Relaxed structures from a DFT study of these cases:
- perovskite SrTiO3 with 1 Sn for Ti in 8 formula units; stress-free
- perovskite SrSnO3; stress-free

They can include metastable forms, forms that only their symmetry keeps from distorting, and reference structures, such as a clean host or a free molecule. Many lattices were held, and may come from another functional. Learned potentials proposed many of the starting structures, and made any amorphous part.

A crystal, started in the perovskite structure (SnSr8Ti7O24), relaxed in PBEsol with the lattice free:
{"group": "R3", "cell": {"a": 11.078, "c": 13.529}, "sites": [["O", "9b", 0.0061, 0.7375, 0.9965], ["O", "9b", 0.0063, 0.7693, 0.4979], ["O", "9b", 0.0595, 0.8869, 0.167], ["O", "9b", 0.0695, 0.3982, 0.1755], ["O", "9b", 0.0757, 0.1666, 0.6695], ["O", "9b", 0.1023, 0.4304, 0.6744], ["O", "9b", 0.1663, 0.0906, 0.8355], ["O", "9b", 0.1698, 0.0579, 0.3394], ["Sn", "3a", 0, 0, 0.2511], ["Sr", "3a", 0, 0, 0.4982], ["Sr", "3a", 0, 0, 0.9968], ["Sr", "9b", 0.0069, 0.5036, 0.4969], ["Sr", "9b", 0.1687, 0.8283, 0.3303], ["Ti", "3a", 0, 0, 0.7467], ["Ti", "9b", 0.0016, 0.5, 0.2447], ["Ti", "9b", 0.0047, 0.5022, 0.7458]]}

A crystal, started in the perovskite structure (SnSr8Ti7O24), relaxed in r2SCAN+rVV10 with the lattice free:
{"group": "R3", "cell": {"a": 11.087, "c": 13.546}, "sites": [["O", "9b", 0.0052, 0.7391, 0.997], ["O", "9b", 0.0057, 0.7667, 0.498], ["O", "9b", 0.063, 0.8911, 0.1666], ["O", "9b", 0.0714, 0.401, 0.1742], ["O", "9b", 0.0767, 0.1664, 0.6691], ["O", "9b", 0.0995, 0.4284, 0.6732], ["O", "9b", 0.1664, 0.0896, 0.8352], ["O", "9b", 0.1699, 0.0619, 0.3383], ["Sn", "3a", 0, 0, 0.2509], ["Sr", "3a", 0, 0, 0.4993], ["Sr", "3a", 0, 0, 0.9973], ["Sr", "9b", 0.0058, 0.5031, 0.4977], ["Sr", "9b", 0.1687, 0.8295, 0.3315], ["Ti", "3a", 0, 0, 0.7475], ["Ti", "9b", 0.0015, 0.5002, 0.2456], ["Ti", "9b", 0.0039, 0.5019, 0.7465]]}

A crystal, started in the perovskite structure (SnSr8Ti7O24), relaxed in LDA with the lattice free:
{"group": "R3", "cell": {"a": 10.974, "c": 13.375}, "sites": [["O", "9b", 0.006, 0.7367, 0.9949], ["O", "9b", 0.0061, 0.7698, 0.4962], ["O", "9b", 0.0577, 0.886, 0.1656], ["O", "9b", 0.0693, 0.3973, 0.1747], ["O", "9b", 0.0756, 0.1667, 0.6684], ["O", "9b", 0.1032, 0.4307, 0.6734], ["O", "9b", 0.1662, 0.0908, 0.8344], ["O", "9b", 0.1703, 0.0568, 0.3381], ["Sn", "3a", 0, 0, 0.2508], ["Sr", "3a", 0, 0, 0.4995], ["Sr", "3a", 0, 0, 0.9986], ["Sr", "9b", 0.0075, 0.5033, 0.4987], ["Sr", "9b", 0.1691, 0.8282, 0.332], ["Ti", "3a", 0, 0, 0.7489], ["Ti", "9b", 0.0011, 0.5001, 0.2475], ["Ti", "9b", 0.0024, 0.5012, 0.748]]}
